Relaxed structures from a DFT study of interstitial Cu at the 90° Shockley partial in Ge (Fd-3m)

They can include metastable forms and reference structures, such as a clean host or a free molecule. Learned potentials proposed many of the starting structures, and made any amorphous part.

The defect in the dipole's cell (CuGe576, charge +1), relaxed in r2SCAN:
577
Lattice="19.6782 -19.7375 0.0104 21.9969 19.7375 -0.0297 0 0 16.0607" pbc="T T T"
Ge 20.506 -16.857 0.015
Ge 22.787 -16.019 0.012
Ge 15.737 -13.563 0.011
Ge 22.695 -13.562 0.008
Ge 18.057 -12.738 0.012
Ge 24.974 -12.697 0.004
Ge 11.011 -10.29 0.014
Ge 18.023 -10.27 0.008
Ge 24.947 -10.255 0
Ge 20.346 -9.452 0.005
Ge 20.376 -6.99 0.005
Ge 15.734 -6.16 -0.001
Ge 22.701 -6.166 0
Ge 29.573 -6.211 0.01
Ge 8.615 -6.143 0.007
Ge 29.601 -3.769 0.008
Ge 15.835 -3.69 0
Ge 22.804 -3.705 0
Ge 3.833 -2.878 0.019
Ge 18.208 -2.881 -0.002
Ge 18.519 -0.429 0.006
Ge 1.129 0.414 0.033
Ge 35.522 2.837 0.005
Ge 7.673 2.916 -0.007
Ge 21.151 2.868 -0.003
Ge 14.357 3.017 0.013
Ge 30.609 3.611 0.018
Ge 23.497 3.702 -0.005
Ge 37.834 3.707 -0.004
Ge 16.66 3.761 0
Ge 30.648 6.109 0.002
Ge 16.722 6.196 0.002
Ge 23.61 6.163 -0.005
Ge 33.001 6.942 -0.015
Ge 19.028 7 -0.005
Ge 25.95 6.976 -0.004
Ge 19.051 9.447 -0.004
Ge 25.984 9.445 -0.006
Ge 14.462 10.24 0.015
Ge 21.354 10.276 -0.011
Ge 28.316 10.262 0.006
Ge 14.442 12.671 0.041
Ge 21.321 12.733 -0.014
Ge 28.292 12.74 -0.007
Ge 23.624 13.562 -0.014
Ge 23.529 16.022 -0.015
Ge 18.911 16.825 -0.022
Ge 31.91 -3.015 0.124
Ge 3.495 -0.415 0.082
Ge 7.95 0.448 0.07
Ge 13.924 0.64 0.272
Ge 32.384 -0.647 0.592
Ge 11.605 0.648 1.302
Ge 34.843 -0.678 1.755
Ge 11.043 3 1.839
Ge 12.2 -6.082 1.941
Ge 12.235 -3.577 1.873
Ge 24.33 0.408 1.931
Ge 8.717 7.064 1.934
Ge 17.049 -16.856 2.024
Ge 19.344 -16.016 2.024
Ge 19.237 -13.558 2.017
Ge 26.125 -13.528 1.996
Ge 14.51 -12.791 2.018
Ge 21.54 -12.733 2.013
Ge 14.505 -10.294 2.009
Ge 21.505 -10.276 2.009
Ge 28.378 -10.253 1.978
Ge 16.844 -9.463 2.017
Ge 30.692 -9.504 1.998
Ge 9.841 -9.434 2.023
Ge 23.808 -9.442 2.009
Ge 30.685 -7.085 2.002
Ge 16.877 -6.984 2.019
Ge 23.834 -6.991 2.007
Ge 9.846 -6.924 2.01
Ge 19.222 -6.172 2.014
Ge 26.145 -6.175 1.999
Ge 5.037 -3.688 2.033
Ge 19.327 -3.705 2.017
Ge 26.23 -3.722 1.999
Ge 35.273 -3.07 1.985
Ge 21.676 -2.878 2.005
Ge 28.544 -2.92 2.021
Ge 7.358 -2.826 2.042
Ge 14.68 -2.818 1.985
Ge 28.743 -0.459 1.955
Ge 21.96 -0.423 1.986
Ge 17.491 0.421 2.035
Ge 39.368 0.417 1.993
Ge 4.265 2.885 2.013
Ge 17.718 2.878 2.012
Ge 24.654 2.86 1.99
Ge 34.182 3.545 2.001
Ge 20.04 3.702 2.007
Ge 27.047 3.65 1.984
Ge 6.51 3.767 1.978
Ge 13.272 3.895 1.994
Ge 27.128 6.132 1.992
Ge 34.163 6.066 1.992
Ge 20.147 6.158 2.003
Ge 13.3 6.3 2.007
Ge 29.49 6.926 2.034
Ge 15.61 7.029 2.01
Ge 22.466 6.992 2.001
Ge 29.509 9.431 2.011
Ge 15.615 9.455 2.021
Ge 22.502 9.454 2
Ge 17.908 10.27 2.004
Ge 24.823 10.279 1.999
Ge 17.874 12.713 2.002
Ge 24.799 12.745 1.998
Ge 20.16 13.547 1.996
Ge 27.118 13.581 2
Ge 20.062 15.997 1.988
Ge 22.337 16.844 1.991
Ge 22.018 19.306 2.003
Ge 32.978 -6.313 2.091
Ge 32.991 -3.886 2.119
Ge 15.177 -0.387 2.083
Ge 4.67 0.434 2.088
Ge 31.711 2.827 2.093
Ge 7.085 -0.356 2.196
Ge 30.996 0.458 2.355
Cu 32.807 -1.014 3.031
Ge 11.741 -0.358 3.606
Ge 11.132 -2.766 3.908
Ge 27.629 0.398 3.934
Ge 35.798 0.355 3.861
Ge 9.887 3.852 3.859
Ge 9.874 6.275 3.918
Ge 20.516 -16.85 4.031
Ge 22.795 -16.009 4.03
Ge 15.73 -13.583 4.021
Ge 22.694 -13.558 4.021
Ge 18.051 -12.751 4.022
Ge 24.982 -12.726 4.014
Ge 11.009 -10.298 4.026
Ge 18.023 -10.284 4.019
Ge 24.945 -10.281 4.012
Ge 20.346 -9.463 4.017
Ge 27.24 -9.461 3.994
Ge 13.338 -9.427 4.008
Ge 20.377 -7.001 4.016
Ge 27.246 -7.031 4.004
Ge 13.353 -6.922 3.984
Ge 29.561 -6.295 4.006
Ge 22.697 -6.171 4.013
Ge 8.685 -6.055 4.029
Ge 15.716 -6.131 4.025
Ge 29.586 -3.88 4.002
Ge 36.354 -3.791 4.046
Ge 22.799 -3.714 4.009
Ge 15.79 -3.65 4.032
Ge 8.672 -3.533 4.022
Ge 3.803 -2.888 4.029
Ge 18.185 -2.866 4.026
Ge 25.121 -2.888 4.003
Ge 38.208 -0.452 3.955
Ge 3.476 -0.424 4.036
Ge 25.323 -0.431 3.985
Ge 1.15 0.424 4.012
Ge 20.87 0.414 4.03
Ge 28.16 2.824 4.032
Ge 35.49 2.826 3.982
Ge 14.293 2.906 3.979
Ge 21.163 2.868 4.01
Ge 7.622 3.016 4.012
Ge 16.606 3.707 4.015
Ge 23.511 3.699 3.999
Ge 37.815 3.684 3.99
Ge 16.7 6.16 4.016
Ge 23.622 6.166 4.002
Ge 32.999 6.93 4.012
Ge 19.01 6.977 4.009
Ge 25.966 6.981 3.998
Ge 12.161 7.067 4.011
Ge 19.041 9.428 4.008
Ge 12.156 9.486 4.017
Ge 26.003 9.461 4.001
Ge 14.47 10.236 4.037
Ge 21.343 10.265 4.009
Ge 28.341 10.297 4.01
Ge 21.311 12.722 4.006
Ge 28.34 12.793 4.003
Ge 16.729 13.507 4.023
Ge 23.612 13.551 4.003
Ge 23.508 16.008 3.998
Ge 18.918 16.834 3.999
Ge 18.498 -0.413 4.083
Ge 14.035 0.444 4.061
Ge 30.644 6.091 4.079
Ge 14.457 12.657 4.073
Ge 31.839 -3.007 4.19
Ge 30.606 3.586 4.151
Ge 8.049 0.627 4.299
Ge 31.175 -0.585 4.794
Ge 10.359 0.638 5.34
Ge 28.831 -0.655 5.761
Ge 10.921 2.98 5.868
Ge 17.022 -16.863 6.035
Ge 19.325 -16.028 6.036
Ge 19.226 -13.568 6.034
Ge 26.125 -13.511 6.036
Ge 14.557 -12.739 6.027
Ge 21.531 -12.744 6.031
Ge 14.53 -10.261 6.012
Ge 21.494 -10.287 6.028
Ge 28.387 -10.259 5.997
Ge 23.798 -9.461 6.019
Ge 30.687 -9.463 6.031
Ge 9.839 -9.441 6.035
Ge 16.863 -9.447 6.024
Ge 16.893 -6.978 6.02
Ge 23.817 -7.014 6.02
Ge 30.684 -7.041 6.041
Ge 9.846 -6.936 6.032
Ge 19.235 -6.169 6.022
Ge 26.124 -6.212 6.012
Ge 12.194 -6.091 6.008
Ge 26.181 -3.778 6.012
Ge 5.019 -3.711 6.026
Ge 19.342 -3.708 6.021
Ge 12.223 -3.588 5.983
Ge 28.494 -3.043 6.002
Ge 21.689 -2.877 6.018
Ge 35.192 -2.924 6.027
Ge 7.32 -2.822 6.018
Ge 34.896 -0.457 5.968
Ge 21.976 -0.425 6.033
Ge 24.307 0.425 6.016
Ge 39.364 0.412 5.959
Ge 4.272 2.899 6.027
Ge 17.705 2.87 6.025
Ge 24.63 2.876 6.018
Ge 13.232 3.739 5.995
Ge 20.036 3.694 6.016
Ge 27.002 3.69 6.019
Ge 34.322 3.67 6.029
Ge 6.522 3.792 6.041
Ge 34.234 6.147 6.013
Ge 13.268 6.184 6.003
Ge 20.144 6.155 6.016
Ge 27.11 6.16 6.018
Ge 8.734 7.045 5.953
Ge 15.575 6.983 6.025
Ge 22.468 6.981 6.012
Ge 15.598 9.423 6.041
Ge 22.502 9.443 6.013
Ge 29.499 9.456 6.027
Ge 17.9 10.237 6.017
Ge 24.823 10.264 6.011
Ge 17.878 12.679 6.016
Ge 24.793 12.731 6.007
Ge 20.155 13.548 6.013
Ge 27.11 13.561 6.009
Ge 20.069 16.006 6.013
Ge 22.348 16.849 6.008
Ge 22.049 19.315 5.987
Ge 32.984 -6.274 6.085
Ge 14.635 -2.816 6.065
Ge 6.804 -0.385 6.128
Ge 4.501 0.432 6.067
Ge 17.32 0.426 6.093
Ge 31.996 2.816 6.143
Ge 29.463 6.969 6.052
Ge 32.983 -3.852 6.152
Ge 14.893 -0.348 6.2
Ge 32.628 0.411 6.475
Ge 10.228 -0.391 7.619
Ge 10.853 -2.802 7.914
Ge 27.925 0.357 7.872
Ge 36.046 0.381 7.939
Ge 9.89 3.84 7.909
Ge 20.508 -16.855 8.045
Ge 22.788 -16.018 8.043
Ge 15.739 -13.563 8.042
Ge 22.697 -13.56 8.038
Ge 18.057 -12.736 8.043
Ge 24.976 -12.694 8.035
Ge 11.011 -10.294 8.044
Ge 18.024 -10.269 8.038
Ge 24.95 -10.252 8.03
Ge 13.348 -9.454 8.023
Ge 20.347 -9.451 8.035
Ge 27.252 -9.436 8.005
Ge 13.379 -6.965 7.999
Ge 20.377 -6.989 8.035
Ge 27.271 -6.996 8.021
Ge 15.734 -6.16 8.03
Ge 22.702 -6.166 8.03
Ge 29.579 -6.196 8.043
Ge 8.614 -6.143 8.037
Ge 36.337 -3.803 8.011
Ge 8.53 -3.667 8.027
Ge 15.835 -3.691 8.03
Ge 22.807 -3.705 8.029
Ge 3.833 -2.877 8.05
Ge 18.208 -2.881 8.029
Ge 25.141 -2.88 8.02
Ge 18.519 -0.429 8.037
Ge 25.504 -0.435 7.959
Ge 38.348 -0.439 7.995
Ge 20.852 0.416 8.019
Ge 28.206 2.822 7.985
Ge 35.531 2.82 8.037
Ge 7.673 2.917 8.023
Ge 21.151 2.867 8.028
Ge 14.357 3.017 8.043
Ge 23.497 3.702 8.027
Ge 37.832 3.709 8.027
Ge 16.66 3.761 8.03
Ge 30.65 6.096 8.042
Ge 16.723 6.196 8.032
Ge 23.61 6.163 8.026
Ge 9.866 6.262 7.962
Ge 33 6.938 8.018
Ge 12.165 7.034 8.004
Ge 19.028 7.001 8.025
Ge 25.95 6.975 8.028
Ge 19.052 9.447 8.028
Ge 25.984 9.444 8.025
Ge 12.161 9.455 8.011
Ge 14.462 10.248 8.048
Ge 21.354 10.277 8.02
Ge 28.316 10.263 8.037
Ge 21.321 12.733 8.02
Ge 28.292 12.741 8.023
Ge 16.727 13.5 8.011
Ge 23.624 13.562 8.017
Ge 23.529 16.022 8.017
Ge 18.906 16.831 8.016
Ge 29.621 -3.751 8.055
Ge 3.499 -0.414 8.113
Ge 1.135 0.416 8.066
Ge 7.949 0.449 8.101
Ge 30.618 3.594 8.069
Ge 14.44 12.681 8.083
Ge 31.928 -2.981 8.179
Ge 13.924 0.639 8.302
Ge 32.492 -0.644 8.735
Ge 11.604 0.648 9.332
Ge 34.802 -0.637 9.767
Ge 12.235 -3.578 9.903
Ge 11.043 3 9.868
Ge 19.238 -13.557 10.047
Ge 26.125 -13.528 10.027
Ge 14.508 -12.794 10.047
Ge 21.54 -12.732 10.043
Ge 14.505 -10.296 10.039
Ge 21.505 -10.275 10.039
Ge 28.378 -10.252 10.009
Ge 16.844 -9.464 10.048
Ge 30.692 -9.5 10.027
Ge 23.808 -9.441 10.039
Ge 30.686 -7.082 10.034
Ge 16.877 -6.984 10.05
Ge 23.835 -6.99 10.037
Ge 9.846 -6.925 10.04
Ge 19.223 -6.172 10.044
Ge 26.145 -6.173 10.029
Ge 12.2 -6.082 9.971
Ge 19.329 -3.705 10.047
Ge 26.236 -3.72 10.031
Ge 35.229 -3.027 10.035
Ge 21.679 -2.878 10.035
Ge 14.68 -2.818 10.015
Ge 28.804 -0.453 9.994
Ge 21.962 -0.423 10.019
Ge 24.333 0.407 9.971
Ge 39.374 0.421 10.022
Ge 4.265 2.886 10.044
Ge 17.718 2.877 10.042
Ge 24.655 2.86 10.021
Ge 34.175 3.533 10.029
Ge 27.048 3.649 10.018
Ge 20.04 3.701 10.037
Ge 6.51 3.767 10.008
Ge 13.272 3.896 10.024
Ge 27.128 6.131 10.024
Ge 34.163 6.056 10.021
Ge 20.148 6.157 10.032
Ge 13.3 6.3 10.036
Ge 15.61 7.029 10.04
Ge 22.466 6.992 10.031
Ge 8.717 7.064 9.964
Ge 29.509 9.431 10.042
Ge 22.503 9.453 10.031
Ge 17.907 10.273 10.034
Ge 24.823 10.279 10.029
Ge 17.872 12.717 10.032
Ge 24.799 12.746 10.028
Ge 20.158 13.55 10.028
Ge 27.118 13.582 10.03
Ge 20.06 16 10.021
Ge 22.336 16.845 10.022
Ge 22.021 19.307 10.034
Ge 17.051 -16.853 10.053
Ge 19.345 -16.014 10.054
Ge 9.841 -9.435 10.053
Ge 32.974 -6.289 10.126
Ge 5.037 -3.688 10.063
Ge 28.548 -2.915 10.066
Ge 7.359 -2.826 10.072
Ge 15.176 -0.387 10.113
Ge 4.668 0.434 10.121
Ge 17.49 0.421 10.066
Ge 31.713 2.768 10.14
Ge 29.489 6.927 10.064
Ge 15.615 9.455 10.05
Ge 32.964 -3.866 10.182
Ge 7.084 -0.356 10.227
Ge 31.094 0.362 10.443
Ge 11.74 -0.357 11.636
Ge 11.132 -2.765 11.938
Ge 35.775 0.355 11.86
Ge 9.887 3.851 11.889
Ge 9.873 6.274 11.948
Ge 15.731 -13.582 12.049
Ge 24.979 -12.73 12.044
Ge 18.024 -10.284 12.049
Ge 24.94 -10.287 12.042
Ge 20.346 -9.462 12.047
Ge 27.233 -9.47 12.024
Ge 13.338 -9.428 12.037
Ge 20.378 -7 12.046
Ge 27.235 -7.043 12.034
Ge 13.354 -6.923 12.014
Ge 29.545 -6.312 12.036
Ge 22.698 -6.169 12.043
Ge 29.573 -3.907 12.047
Ge 22.801 -3.713 12.039
Ge 25.123 -2.887 12.033
Ge 25.348 -0.43 12.013
Ge 38.184 -0.443 11.97
Ge 1.144 0.423 12.047
Ge 27.662 0.382 11.971
Ge 35.493 2.826 12.008
Ge 14.293 2.906 12.008
Ge 21.163 2.868 12.041
Ge 7.622 3.015 12.043
Ge 16.606 3.707 12.044
Ge 23.511 3.698 12.029
Ge 37.815 3.687 12.019
Ge 16.7 6.159 12.045
Ge 23.622 6.165 12.032
Ge 33 6.928 12.038
Ge 19.01 6.976 12.037
Ge 25.965 6.982 12.028
Ge 12.161 7.067 12.041
Ge 19.042 9.426 12.034
Ge 12.155 9.485 12.046
Ge 26.003 9.461 12.031
Ge 21.343 10.265 12.038
Ge 28.341 10.299 12.039
Ge 21.312 12.723 12.035
Ge 28.34 12.795 12.032
Ge 16.724 13.513 12.049
Ge 23.613 13.551 12.033
Ge 23.51 16.008 12.027
Ge 18.908 16.843 12.027
Ge 20.515 -16.852 12.062
Ge 22.793 -16.011 12.061
Ge 22.692 -13.561 12.052
Ge 18.052 -12.75 12.052
Ge 11.009 -10.299 12.055
Ge 8.685 -6.054 12.059
Ge 15.716 -6.131 12.055
Ge 36.344 -3.783 12.065
Ge 15.79 -3.65 12.062
Ge 8.673 -3.533 12.052
Ge 3.804 -2.887 12.06
Ge 18.186 -2.866 12.056
Ge 3.473 -0.424 12.07
Ge 18.498 -0.413 12.114
Ge 14.034 0.444 12.091
Ge 20.869 0.414 12.061
Ge 28.16 2.814 12.063
Ge 30.645 6.089 12.106
Ge 14.469 10.235 12.065
Ge 14.455 12.656 12.096
Ge 31.802 -3.007 12.197
Ge 30.602 3.584 12.168
Ge 8.049 0.627 12.33
Ge 31.231 -0.657 12.738
Ge 10.359 0.638 13.37
Ge 28.917 -0.649 13.779
Ge 10.921 2.979 13.898
Ge 14.53 -10.26 14.043
Ge 28.385 -10.263 14.026
Ge 23.797 -9.462 14.049
Ge 26.122 -6.21 14.042
Ge 12.195 -6.09 14.038
Ge 26.18 -3.774 14.044
Ge 12.223 -3.588 14.013
Ge 28.482 -3.028 14.025
Ge 21.69 -2.877 14.048
Ge 7.32 -2.823 14.049
Ge 34.907 -0.472 13.978
Ge 24.312 0.423 14.038
Ge 39.338 0.407 13.986
Ge 24.631 2.875 14.047
Ge 13.232 3.739 14.025
Ge 20.036 3.694 14.046
Ge 27.002 3.691 14.044
Ge 34.32 3.675 14.049
Ge 13.267 6.184 14.032
Ge 20.144 6.155 14.046
Ge 27.109 6.16 14.047
Ge 34.235 6.151 14.041
Ge 8.733 7.042 13.983
Ge 22.468 6.981 14.042
Ge 22.502 9.443 14.042
Ge 17.901 10.232 14.042
Ge 24.823 10.265 14.041
Ge 17.88 12.672 14.034
Ge 24.793 12.732 14.037
Ge 20.155 13.549 14.04
Ge 27.11 13.561 14.039
Ge 20.071 16.008 14.033
Ge 22.348 16.849 14.036
Ge 22.032 19.314 14.02
Ge 17.019 -16.865 14.063
Ge 19.323 -16.03 14.067
Ge 19.225 -13.569 14.064
Ge 26.123 -13.513 14.067
Ge 14.558 -12.738 14.056
Ge 21.53 -12.745 14.061
Ge 21.493 -10.288 14.058
Ge 30.685 -9.47 14.061
Ge 9.839 -9.441 14.064
Ge 16.864 -9.447 14.054
Ge 16.893 -6.978 14.051
Ge 23.816 -7.014 14.051
Ge 30.68 -7.05 14.066
Ge 9.846 -6.936 14.062
Ge 32.98 -6.282 14.107
Ge 19.235 -6.169 14.052
Ge 32.957 -3.861 14.148
Ge 5.019 -3.71 14.057
Ge 19.343 -3.708 14.051
Ge 35.177 -2.941 14.051
Ge 14.635 -2.816 14.095
Ge 21.98 -0.425 14.06
Ge 4.501 0.431 14.099
Ge 17.319 0.427 14.123
Ge 4.271 2.898 14.058
Ge 17.704 2.87 14.055
Ge 6.521 3.791 14.071
Ge 15.575 6.981 14.054
Ge 29.461 6.974 14.074
Ge 15.598 9.42 14.067
Ge 29.498 9.46 14.055
Ge 6.803 -0.386 14.159
Ge 14.893 -0.348 14.231
Ge 31.991 2.826 14.156
Ge 32.641 0.416 14.401
Ge 10.229 -0.391 15.649
Ge 10.854 -2.803 15.945
Ge 27.93 0.353 15.866
Ge 9.89 3.839 15.939
Ge 27.249 -9.441 16.034
Ge 13.38 -6.964 16.029
Ge 27.265 -7.003 16.05
Ge 36.354 -3.831 16.011
Ge 25.136 -2.879 16.048
Ge 25.508 -0.434 15.982
Ge 38.326 -0.446 16.033
Ge 20.852 0.416 16.045
Ge 36.017 0.395 15.956
Ge 28.202 2.82 16.009
Ge 9.865 6.26 15.992
Ge 12.165 7.031 16.035
Ge 12.16 9.452 16.041
Ge 16.733 13.478 16.033
Ge 13.348 -9.452 16.053
Ge 8.531 -3.667 16.057
